Relaxed crystal structures

MgWO4 (Cmcm), relaxed in r2SCAN:
{"group": "Cmcm", "cell": {"a": 5.768, "b": 8.63, "c": 6.367}, "sites": [["Mg", "4a", 0, 0, 0], ["W", "4c", 0, 0.3559, 0.25], ["O", "8f", 0, 0.236, 0.0287], ["O", "8g", 0.2578, 0.4759, 0.25]]}

MgWO4 (F-43m), relaxed in r2SCAN:
{"group": "F-43m", "cell": {"a": 8.559}, "sites": [["Mg", "4a", 0, 0, 0], ["W", "4c", 0.25, 0.25, 0.25], ["O", "16e", 0.1305, 0.1305, 0.1305]]}

ZnWO4 (F-43m), relaxed in r2SCAN:
{"group": "F-43m", "cell": {"a": 8.515}, "sites": [["Zn", "4a", 0, 0, 0], ["W", "4c", 0.25, 0.25, 0.25], ["O", "16e", 0.1299, 0.1299, 0.1299]]}
